Relaxed structures: C2/m Nb6C5(021) on Fm-3m RbF(100)

2 cells of Nb6C5(021) on 5 of RbF(100), with [100] along [001]; the film is strained by +4.6% and −2.6% in the plane and −0.2% along its normal. The learned potential PET-MAD placed the film on the substrate, for up to three pairs of terminations. DFT then relaxed up to 6 Å on each side of the interface, with the rest of the substrate held and the rest of the film rigid, and the same atoms of each slab alone.

The interface (40 C, 35 F, 48 Nb and 35 Rb atoms), relaxed in r2SCAN+rVV10:
158
Lattice="3.9514 3.9514 0 -11.8542 7.9028 0 0 0 46.08" pbc="T T F"
Rb 0 0.001 6.846
Rb -3.951 3.952 6.846
Rb 0 3.952 6.846
Rb -7.903 7.904 6.846
Rb -3.951 7.904 6.846
F -1.976 1.975 6.899
F 1.975 1.975 6.899
F -5.927 5.926 6.899
F -1.976 5.926 6.899
F -5.927 9.878 6.899
F 0.001 0.005 9.62
F -3.951 3.956 9.62
F 0.001 3.956 9.62
F -7.902 7.907 9.62
F -3.951 7.907 9.62
Rb -1.966 1.984 9.65
Rb 1.985 1.984 9.65
Rb -5.917 5.936 9.65
Rb -1.966 5.936 9.65
Rb -5.917 9.887 9.65
Rb 0 0 12.446
F -1.976 1.976 12.446
F 1.976 1.976 12.446
Rb -3.951 3.951 12.446
Rb 0 3.951 12.446
F -5.927 5.927 12.446
F -1.976 5.927 12.446
Rb -7.903 7.903 12.446
Rb -3.951 7.903 12.446
F -5.927 9.879 12.446
F 0 0 15.24
Rb -1.976 1.976 15.24
Rb 1.976 1.976 15.24
F -3.951 3.951 15.24
F 0 3.951 15.24
Rb -5.927 5.927 15.24
Rb -1.976 5.927 15.24
F -7.903 7.903 15.24
F -3.951 7.903 15.24
Rb -5.927 9.879 15.24
Rb 0 0 18.034
F -1.976 1.976 18.034
F 1.976 1.976 18.034
Rb -3.951 3.951 18.034
Rb 0 3.951 18.034
F -5.927 5.927 18.034
F -1.976 5.927 18.034
Rb -7.903 7.903 18.034
Rb -3.951 7.903 18.034
F -5.927 9.879 18.034
F -3.893 3.908 20.725
Rb -5.996 5.886 20.736
Rb -2.013 5.977 20.715
F -4.056 7.871 20.77
Rb -1.92 2.036 20.895
F 0.116 3.944 20.883
F -8.062 7.848 20.875
Rb -6 9.732 20.931
Rb -9.802 9.92 20.909
F -11.783 7.969 21.125
F -6.211 5.702 23.278
F -1.869 5.862 23.28
Rb -4.114 4.116 23.422
Rb 0.088 4.226 23.75
Rb -8.241 7.301 23.739
F -2.037 2.469 24.124
Rb -3.806 7.48 24.073
Rb 0.251 0.491 24.331
F -6.164 9.06 24.27
F -9.268 9.996 24.598
Nb -2.361 2.446 26.245
Nb -6.327 8.433 26.263
C 2.116 4.439 26.436
C -5.744 6.45 26.435
Nb -9.1 10.269 26.786
Nb -5.08 4.402 26.915
C -0.344 6.102 26.875
C -8.24 8.055 26.895
Nb 0.237 3.915 27.321
Nb -7.631 5.91 27.318
C 0.969 1.75 27.506
C -2.958 7.712 27.522
Nb -2.176 5.54 27.901
Nb -10.091 7.488 27.911
C -1.659 3.287 28.112
C -5.597 9.225 28.123
Nb -0.85 1.142 28.371
Nb -4.782 7.115 28.374
C -4.244 4.906 28.725
C -8.218 10.813 28.685
Nb -3.58 2.815 28.985
Nb -7.551 8.767 28.966
Nb 1.712 2.195 29.675
Nb -6.189 4.175 29.689
C -1.584 6.046 29.87
C -9.491 8.02 29.865
Nb -1.005 3.85 30.204
Nb -4.966 9.777 30.213
C -0.252 1.7 30.45
C -4.204 7.631 30.458
Nb -7.559 11.396 30.633
Nb -3.594 5.468 30.651
C -2.854 3.283 31.033
C -6.81 9.206 31.027
Nb 1.844 5.057 31.415
Nb -6.058 7.031 31.419
C 2.441 2.897 31.62
C -5.462 4.872 31.62
Nb -0.759 6.667 31.851
Nb -8.661 8.642 31.851
C -0.19 4.462 32.193
C -8.093 6.437 32.193
Nb 0.479 2.394 32.424
Nb -3.472 8.321 32.424
Nb -2.114 3.729 33.122
Nb -6.065 9.657 33.122
C -1.445 1.662 33.352
C -5.396 7.589 33.352
Nb 3.074 3.408 33.695
Nb -4.829 5.383 33.695
C -4.078 3.23 33.924
C -8.029 9.157 33.924
Nb 0.485 5.008 34.135
Nb -7.418 6.984 34.135
C 1.215 2.834 34.505
C -6.688 4.81 34.505
Nb -1.995 6.599 34.89
Nb -9.898 8.574 34.89
C -1.382 4.428 35.092
C -9.285 6.404 35.092
Nb -0.653 2.277 35.354
Nb -4.604 8.205 35.354
C -0.069 0.075 35.683
C -4.021 6.002 35.683
Nb -3.336 3.911 35.857
Nb -7.287 9.838 35.857
Nb 1.935 3.304 36.536
Nb -5.968 5.28 36.536
C -1.326 7.138 36.837
C -9.229 9.114 36.837
Nb -0.794 4.943 37.162
Nb -8.697 6.918 37.162
C 0.021 2.828 37.477
C -3.931 8.755 37.477
Nb 0.554 0.553 37.619
Nb -3.397 6.48 37.619
C -2.615 4.351 38.025
C -6.566 10.278 38.025
Nb -1.899 2.224 38.155
Nb -5.85 8.151 38.155
C 2.667 4.009 38.632
C -5.236 5.984 38.632
Nb -4.45 3.727 38.666
Nb -8.402 9.654 38.666
C 0.19 5.655 39.069
C -7.713 7.631 39.069
Nb 0.782 3.714 39.262
Nb -7.12 5.69 39.262

The strained slab of C2/m Nb6C5(021) alone (40 C and 48 Nb atoms), relaxed in r2SCAN+rVV10:
88
Lattice="3.9514 3.9514 0 -11.8542 7.9028 0 0 0 26.88" pbc="T T F"
Nb -2.391 2.406 6.968
Nb -6.343 8.333 6.968
C 2.127 4.393 7.075
C -5.776 6.369 7.075
Nb -5.111 4.363 7.542
Nb -9.063 10.29 7.542
C -0.36 6.063 7.564
C -8.263 8.039 7.564
Nb 0.227 3.878 7.954
Nb -7.676 5.854 7.954
C 0.98 1.744 8.196
C -2.971 7.671 8.196
Nb -2.189 5.515 8.571
Nb -10.091 7.491 8.571
C -1.662 3.276 8.777
C -5.613 9.203 8.777
Nb -0.857 1.134 9.03
Nb -4.808 7.061 9.03
C -4.267 4.867 9.372
C -8.219 10.794 9.372
Nb -3.59 2.788 9.644
Nb -7.541 8.715 9.644
Nb 1.7 2.172 10.348
Nb -6.203 4.148 10.348
C -1.594 6.021 10.534
C -9.497 7.997 10.534
Nb -1.021 3.828 10.867
Nb -4.972 9.755 10.867
C -0.264 1.679 11.115
C -4.215 7.606 11.115
Nb -3.614 5.444 11.304
Nb -7.565 11.372 11.304
C -2.866 3.26 11.696
C -6.817 9.187 11.696
Nb 1.832 5.03 12.08
Nb -6.071 7.006 12.08
C 2.429 2.872 12.285
C -5.474 4.848 12.285
Nb -0.77 6.642 12.517
Nb -8.673 8.618 12.517
C -0.201 4.437 12.859
C -8.104 6.413 12.859
Nb 0.468 2.369 13.09
Nb -3.484 8.296 13.09
Nb -2.125 3.705 13.788
Nb -6.076 9.632 13.788
C -1.456 1.638 14.018
C -5.407 7.565 14.018
Nb 3.062 3.383 14.36
Nb -4.84 5.359 14.36
C -4.089 3.205 14.59
C -8.04 9.133 14.59
Nb 0.474 4.983 14.8
Nb -7.429 6.959 14.8
C 1.203 2.809 15.17
C -6.7 4.785 15.17
Nb -2.006 6.574 15.555
Nb -9.909 8.55 15.555
C -1.394 4.404 15.757
C -9.297 6.379 15.757
Nb -0.664 2.253 16.02
Nb -4.615 8.18 16.02
C 3.871 4.002 16.349
C -4.032 5.977 16.349
Nb -3.347 3.886 16.523
Nb -7.298 9.813 16.523
Nb 1.924 3.279 17.201
Nb -5.979 5.255 17.201
C -1.337 7.114 17.503
C -9.24 9.089 17.503
Nb -0.805 4.918 17.827
Nb -8.708 6.894 17.827
C 0.01 2.803 18.143
C -3.942 8.73 18.143
Nb -3.408 6.455 18.284
Nb -11.311 8.431 18.284
C -2.626 4.326 18.69
C -6.577 10.253 18.69
Nb -1.91 2.2 18.821
Nb -5.862 8.127 18.821
Nb -4.461 3.702 19.331
C 2.655 3.984 19.298
C -5.248 5.96 19.298
Nb -8.413 9.63 19.331
C 0.179 5.631 19.734
C -7.724 7.606 19.734
Nb 0.771 3.69 19.928
Nb -7.132 5.665 19.928

The interface (40 C, 35 F, 48 Nb and 35 Rb atoms), relaxed in r2SCAN+rVV10:
158
Lattice="3.9514 3.9514 0 -11.8542 7.9028 0 0 0 46.08" pbc="T T F"
Rb 0 0.001 6.696
F -1.976 1.975 6.749
F 1.975 1.975 6.749
Rb -3.951 3.952 6.696
Rb 0 3.952 6.696
F -5.927 5.926 6.749
F -1.976 5.926 6.749
Rb -7.903 7.904 6.696
Rb -3.951 7.904 6.696
F -5.927 9.878 6.749
F 0.001 0.005 9.47
Rb -1.966 1.984 9.501
Rb 1.985 1.984 9.501
F -3.951 3.956 9.47
F 0.001 3.956 9.47
Rb -5.917 5.936 9.501
Rb -1.966 5.936 9.501
F -7.902 7.907 9.47
F -3.951 7.907 9.47
Rb -5.917 9.887 9.501
Rb 0 0 12.296
F -1.976 1.976 12.296
F 1.976 1.976 12.296
Rb -3.951 3.951 12.296
Rb 0 3.951 12.296
F -5.927 5.927 12.296
F -1.976 5.927 12.296
Rb -7.903 7.903 12.296
Rb -3.951 7.903 12.296
F -5.927 9.879 12.296
F 0 0 15.09
Rb -1.976 1.976 15.09
Rb 1.976 1.976 15.09
F -3.951 3.951 15.09
F 0 3.951 15.09
Rb -5.927 5.927 15.09
Rb -1.976 5.927 15.09
F -7.903 7.903 15.09
F -3.951 7.903 15.09
Rb -5.927 9.879 15.09
Rb 0 0 17.884
F -1.976 1.976 17.884
F 1.976 1.976 17.884
Rb -3.951 3.951 17.884
Rb 0 3.951 17.884
F -5.927 5.927 17.884
F -1.976 5.927 17.884
Rb -7.903 7.903 17.884
Rb -3.951 7.903 17.884
F -5.927 9.879 17.884
Rb -2.076 5.82 20.589
Rb -6.02 5.851 20.594
Rb -9.772 9.929 20.616
F -4.005 3.805 20.69
F -7.943 7.836 20.666
F -3.999 7.761 20.683
F -11.764 7.988 20.708
Rb -1.854 2.05 20.779
F 0.064 4.09 20.784
Rb -5.958 9.802 20.813
F -6.12 5.601 23.159
F -9.465 9.997 23.21
Rb -4.579 3.53 23.434
Rb 0.641 3.987 23.641
Rb -7.962 7.652 23.559
F -1.949 2.94 23.735
Rb -4.033 7.504 23.711
Rb -11.508 8.149 23.673
F -5.945 9.597 23.92
F -3.175 5.185 24.991
Nb -2.197 3.108 25.927
Nb -6.165 9.182 26.026
C -1.529 1.147 26.123
C -5.537 7.182 26.151
C -4.1 2.811 26.586
Nb -4.755 5.108 26.663
C -8.058 8.792 26.662
Nb -8.728 10.999 26.783
Nb 0.567 4.604 27.134
Nb -7.321 6.594 27.139
C 1.229 2.435 27.247
C -6.619 4.454 27.224
Nb -1.96 6.321 27.61
Nb -9.895 8.273 27.594
C -1.471 3.984 27.778
C -5.403 9.902 27.851
Nb -0.694 1.886 28.095
Nb -4.607 7.791 28.085
Nb -3.351 3.293 28.78
Nb -7.297 9.19 28.836
C 1.232 5.148 29.035
C -6.651 7.106 29.041
Nb 1.851 2.975 29.397
Nb -6.05 4.963 29.401
C -1.372 6.716 29.585
C -9.284 8.675 29.594
Nb -0.8 4.511 29.778
Nb -8.695 6.488 29.799
C -0.045 2.374 30.182
C -3.985 8.296 30.18
Nb -3.252 6.109 30.57
Nb -11.167 8.088 30.565
C -2.642 3.944 30.773
C -6.588 9.877 30.791
Nb -1.89 1.807 30.994
Nb -5.826 7.729 30.999
C 2.629 3.548 31.35
C -5.273 5.524 31.35
Nb -4.604 3.456 31.581
Nb -8.556 9.383 31.581
Nb 0.706 2.816 32.279
Nb -3.246 8.743 32.279
C -2.577 6.676 32.509
C -10.48 8.652 32.509
Nb -2.01 4.469 32.851
Nb -5.961 10.396 32.851
C -1.258 2.316 33.081
C -5.21 8.243 33.081
Nb 3.304 4.094 33.291
Nb -4.599 6.07 33.291
C -3.86 3.901 33.669
C -7.811 9.828 33.669
Nb 0.826 5.689 34.04
Nb -7.076 7.664 34.04
C 1.429 3.5 34.233
C -6.474 5.476 34.233
Nb -1.769 7.289 34.506
Nb -9.672 9.264 34.506
C -1.204 5.094 34.844
C -9.107 7.07 34.844
Nb -0.51 3.023 35.053
Nb -4.462 8.95 35.053
Nb -3.136 4.362 35.691
Nb -7.088 10.289 35.691
C -2.439 2.28 35.974
C -6.39 8.207 35.974
Nb 2.072 4.018 36.248
Nb -5.831 5.994 36.248
C -5.102 3.859 36.609
C -9.053 9.786 36.609
Nb -0.576 5.619 36.792
Nb -8.479 7.595 36.792
C 0.217 3.453 37.159
C -7.686 5.429 37.159
Nb 0.938 1.271 37.688
Nb -3.014 7.198 37.688
Nb -1.704 2.818 37.82
C -2.35 5.017 37.85
C -10.253 6.993 37.85
Nb -5.656 8.746 37.82
Nb -4.358 4.589 38.431
C 2.844 4.658 38.357
C -5.059 6.633 38.357
Nb -8.309 10.516 38.431
Nb 1.02 4.034 39.022
Nb -6.883 6.009 39.022
C 1.663 2.208 39.38
C -6.24 4.184 39.38

The strained slab of C2/m Nb6C5(021) alone (40 C and 48 Nb atoms), relaxed in r2SCAN+rVV10:
88
Lattice="3.9514 3.9514 0 -11.8542 7.9028 0 0 0 26.88" pbc="T T F"
Nb -2.218 3.177 6.769
Nb -6.169 9.104 6.769
C -1.586 1.204 6.893
C -5.537 7.131 6.893
C -4.106 2.848 7.386
Nb -4.778 5.086 7.441
C -8.058 8.775 7.386
Nb -8.73 11.013 7.441
Nb 0.563 4.596 7.864
Nb -7.34 6.571 7.864
C 1.259 2.445 7.982
C -2.692 8.373 7.982
Nb -1.981 6.302 8.325
Nb -9.883 8.277 8.325
C -1.456 3.97 8.558
C -5.407 9.897 8.558
Nb -0.665 1.851 8.833
Nb -4.616 7.778 8.833
Nb -3.348 3.246 9.551
Nb -7.299 9.173 9.551
C 1.249 5.12 9.775
C -6.654 7.095 9.775
Nb 1.863 2.977 10.131
Nb -6.039 4.952 10.131
C -1.371 6.685 10.327
C -9.274 8.661 10.327
Nb -0.796 4.489 10.521
Nb -8.699 6.465 10.521
C -0.032 2.358 10.92
C -3.984 8.285 10.92
Nb -3.249 6.096 11.304
Nb -11.152 8.072 11.304
C -2.635 3.931 11.517
C -6.587 9.858 11.517
Nb -1.873 1.783 11.736
Nb -5.824 7.71 11.736
C 2.637 3.532 12.088
C -5.266 5.508 12.088
Nb -4.597 3.44 12.319
Nb -8.549 9.367 12.319
Nb 0.713 2.8 13.017
Nb -3.238 8.727 13.017
C -2.57 6.66 13.247
C -10.472 8.636 13.247
Nb -2.002 4.454 13.59
Nb -5.954 10.381 13.59
C -1.251 2.3 13.819
C -5.203 8.228 13.819
Nb 3.311 4.079 14.029
Nb -4.591 6.054 14.029
C -3.853 3.885 14.408
C -7.804 9.813 14.408
Nb 0.834 5.673 14.778
Nb -7.069 7.649 14.778
C 1.436 3.485 14.971
C -6.467 5.46 14.971
Nb -1.762 7.273 15.244
Nb -9.665 9.249 15.244
C -1.197 5.079 15.582
C -9.1 7.054 15.582
Nb -0.503 3.007 15.791
Nb -4.454 8.934 15.791
Nb -3.129 4.346 16.43
Nb -7.08 10.274 16.43
C -2.431 2.264 16.713
C -6.383 8.191 16.713
Nb 2.079 4.003 16.986
Nb -5.824 5.978 16.986
C -5.095 3.844 17.348
C -9.046 9.771 17.348
Nb -0.569 5.603 17.53
Nb -8.472 7.579 17.53
C 0.225 3.437 17.897
C -7.678 5.413 17.897
Nb 0.945 1.255 18.427
Nb -3.006 7.182 18.427
Nb -1.697 2.803 18.558
C -2.343 5.002 18.588
C -10.245 6.977 18.588
Nb -5.649 8.73 18.558
C 2.851 4.642 19.095
C -5.052 6.618 19.095
Nb -4.35 4.573 19.17
Nb -8.302 10.501 19.17
Nb 1.027 4.018 19.761
Nb -6.876 5.993 19.761
C 1.67 2.193 20.119
C -6.233 4.168 20.119

The interface (40 C, 35 F, 48 Nb and 35 Rb atoms), relaxed in r2SCAN+rVV10:
158
Lattice="3.9514 3.9514 0 -11.8542 7.9028 0 0 0 46.08" pbc="T T F"
Rb 0 0.001 6.715
Rb -3.951 3.952 6.715
Rb 0 3.952 6.715
Rb -7.903 7.904 6.715
Rb -3.951 7.904 6.715
F -1.976 1.975 6.768
F 1.975 1.975 6.768
F -5.927 5.926 6.768
F -1.976 5.926 6.768
F -5.927 9.878 6.768
F 0.001 0.005 9.49
Rb -1.966 1.984 9.52
Rb 1.985 1.984 9.52
F -3.951 3.956 9.49
F 0.001 3.956 9.49
Rb -5.917 5.936 9.52
Rb -1.966 5.936 9.52
F -7.902 7.907 9.49
F -3.951 7.907 9.49
Rb -5.917 9.887 9.52
Rb 0 0 12.315
F -1.976 1.976 12.315
F 1.976 1.976 12.315
Rb -3.951 3.951 12.315
Rb 0 3.951 12.315
F -5.927 5.927 12.315
F -1.976 5.927 12.315
Rb -7.903 7.903 12.315
Rb -3.951 7.903 12.315
F -5.927 9.879 12.315
F 0 0 15.109
Rb -1.976 1.976 15.109
Rb 1.976 1.976 15.109
F -3.951 3.951 15.109
F 0 3.951 15.109
Rb -5.927 5.927 15.109
Rb -1.976 5.927 15.109
F -7.903 7.903 15.109
F -3.951 7.903 15.109
Rb -5.927 9.879 15.109
Rb 0 0 17.903
F -1.976 1.976 17.903
F 1.976 1.976 17.903
Rb -3.951 3.951 17.903
Rb 0 3.951 17.903
F -5.927 5.927 17.903
F -1.976 5.927 17.903
Rb -7.903 7.903 17.903
Rb -3.951 7.903 17.903
F -5.927 9.879 17.903
Rb -5.97 6.007 20.576
Rb -1.951 5.985 20.637
F -3.895 7.892 20.57
Rb -1.932 2.024 20.734
F -8.003 7.902 20.652
F 3.832 3.895 20.808
F -3.908 3.99 20.79
F 0.025 4.024 20.793
Rb -9.945 9.78 20.76
Rb -6.013 9.871 20.751
F -5.692 5.943 23.133
Rb -4.039 8.12 23.228
F -1.899 2.222 23.425
F -6.138 9.76 23.438
Rb -0.121 4.445 23.635
Rb 3.603 3.636 23.729
Rb -3.793 4.259 23.733
Rb -7.619 7.504 24.188
F -9.851 8.989 24.331
F -1.974 6.501 24.423
C -7.088 5.095 26.048
C 0.797 3.215 26.062
Nb -2.454 7.199 26.334
Nb -10.343 9.29 26.296
C -0.303 0.678 27.032
Nb -1.034 2.707 27.024
Nb -4.975 8.617 27.028
C -4.277 6.578 27.057
C -6.989 8.218 27.55
C -3.041 2.296 27.574
Nb -3.698 4.471 27.617
Nb -7.643 10.426 27.59
Nb -6.326 5.993 27.741
Nb 1.582 4.059 27.757
C -5.614 3.828 28.265
C -9.553 9.779 28.253
Nb -0.839 5.634 28.641
Nb -8.738 7.612 28.618
C -0.277 3.458 28.835
C -4.231 9.376 28.831
Nb 0.476 1.31 29.139
Nb -3.487 7.223 29.158
C -6.883 10.949 29.439
C -2.934 5.013 29.457
Nb -2.247 2.932 29.724
Nb -6.204 8.862 29.713
Nb -4.873 4.274 30.367
Nb -8.819 10.205 30.359
C -0.236 6.165 30.599
C -8.139 8.141 30.588
Nb 0.324 3.976 30.923
Nb -7.582 5.955 30.919
C 1.088 1.833 31.185
C -2.867 7.76 31.191
Nb -2.261 5.583 31.396
Nb -10.164 7.562 31.385
C -1.527 3.406 31.758
C -5.479 9.333 31.758
Nb -0.787 1.238 32.136
Nb -4.738 7.165 32.136
C -4.13 4.995 32.344
C -8.081 10.922 32.344
Nb -3.378 2.838 32.575
Nb -7.329 8.765 32.575
C 1.142 4.584 32.917
C -6.761 6.56 32.917
Nb 1.811 2.516 33.148
Nb -6.092 4.492 33.148
Nb -0.781 3.852 33.846
Nb -8.684 5.828 33.846
C -0.113 1.785 34.076
C -4.064 7.712 34.076
Nb -3.492 5.515 34.427
Nb -7.444 11.442 34.427
C -2.748 3.356 34.65
C -6.699 9.283 34.65
Nb 1.82 5.131 34.868
Nb -6.083 7.106 34.868
C 2.553 2.958 35.235
C -5.35 4.934 35.235
Nb -0.642 6.749 35.614
Nb -8.545 8.725 35.614
C -0.051 4.552 35.841
C -7.954 6.528 35.841
Nb 0.668 2.36 36.016
Nb -3.283 8.287 36.016
C -2.683 6.114 36.389
C -10.586 8.09 36.389
Nb -2.031 4.024 36.614
Nb -5.983 9.951 36.614
Nb 3.201 3.453 37.315
Nb -4.702 5.428 37.315
C -3.917 3.331 37.619
C -7.869 9.258 37.619
Nb 0.559 4.963 37.821
Nb -7.344 6.939 37.821
C 1.266 2.878 38.179
C -6.637 4.854 38.179
Nb -2.001 6.65 38.261
Nb -9.903 8.625 38.261
Nb -0.567 2.245 38.778
C -1.263 4.469 38.787
C -9.166 6.444 38.787
Nb -4.518 8.173 38.778
C 0.129 0.209 39.265
C -3.823 6.136 39.265
Nb -3.167 4.172 39.401
Nb -7.119 10.099 39.401

The strained slab of C2/m Nb6C5(021) alone (40 C and 48 Nb atoms), relaxed in r2SCAN+rVV10:
88
Lattice="3.9514 3.9514 0 -11.8542 7.9028 0 0 0 26.88" pbc="T T F"
C 0.811 3.121 6.751
C -7.091 5.096 6.751
Nb -2.474 7.235 7.11
Nb -10.377 9.211 7.11
Nb -1.046 2.718 7.722
Nb -4.997 8.645 7.722
C -0.347 0.678 7.78
C -4.298 6.605 7.78
C -3.049 2.312 8.282
Nb -3.709 4.492 8.317
C -7 8.239 8.282
Nb -7.66 10.419 8.317
Nb 1.556 4.046 8.445
Nb -6.347 6.022 8.444
C -5.622 3.857 8.98
C -9.574 9.784 8.98
Nb -0.851 5.65 9.349
Nb -8.754 7.626 9.349
C -0.292 3.473 9.54
C -4.243 9.4 9.54
Nb 0.444 1.322 9.867
Nb -3.508 7.249 9.867
C -2.947 5.029 10.163
C -6.899 10.956 10.163
Nb -2.261 2.946 10.433
Nb -6.212 8.873 10.433
Nb -4.885 4.29 11.077
Nb -8.836 10.217 11.077
C -0.249 6.179 11.309
C -8.152 8.154 11.309
Nb 0.306 3.99 11.634
Nb -7.597 5.966 11.634
C 1.07 1.85 11.901
C -2.882 7.777 11.901
Nb -2.279 5.602 12.105
Nb -10.182 7.577 12.105
C -1.544 3.419 12.473
C -5.495 9.346 12.473
Nb -0.803 1.251 12.851
Nb -4.755 7.178 12.851
C -4.147 5.008 13.059
C -8.098 10.935 13.059
Nb -3.394 2.851 13.29
Nb -7.346 8.778 13.29
C 1.126 4.597 13.632
C -6.777 6.573 13.632
Nb 1.795 2.529 13.863
Nb -6.108 4.505 13.863
Nb -0.798 3.865 14.561
Nb -8.701 5.841 14.561
C -0.129 1.798 14.791
C -4.081 7.725 14.791
Nb -3.509 5.528 15.142
Nb -7.46 11.455 15.142
C -2.764 3.369 15.365
C -6.716 9.296 15.365
Nb 1.803 5.144 15.583
Nb -6.1 7.119 15.583
C 2.536 2.971 15.95
C -5.366 4.947 15.95
Nb -0.659 6.762 16.329
Nb -8.562 8.738 16.329
C -0.067 4.565 16.556
C -7.97 6.541 16.556
Nb 0.651 2.373 16.731
Nb -3.3 8.3 16.731
C -2.7 6.128 17.104
C -10.603 8.103 17.104
Nb -2.048 4.037 17.329
Nb -5.999 9.964 17.329
Nb 3.184 3.466 18.03
Nb -4.718 5.441 18.03
C -3.934 3.344 18.334
C -7.885 9.271 18.334
Nb 0.543 4.976 18.536
Nb -7.36 6.952 18.536
C 1.249 2.891 18.894
C -6.654 4.867 18.894
Nb -2.017 6.663 18.976
Nb -9.92 8.638 18.976
Nb -0.583 2.258 19.493
C -1.28 4.482 19.502
C -9.183 6.457 19.502
Nb -4.535 8.186 19.493
C 0.112 0.222 19.98
C -3.84 6.149 19.98
Nb -3.184 4.185 20.116
Nb -7.135 10.112 20.116
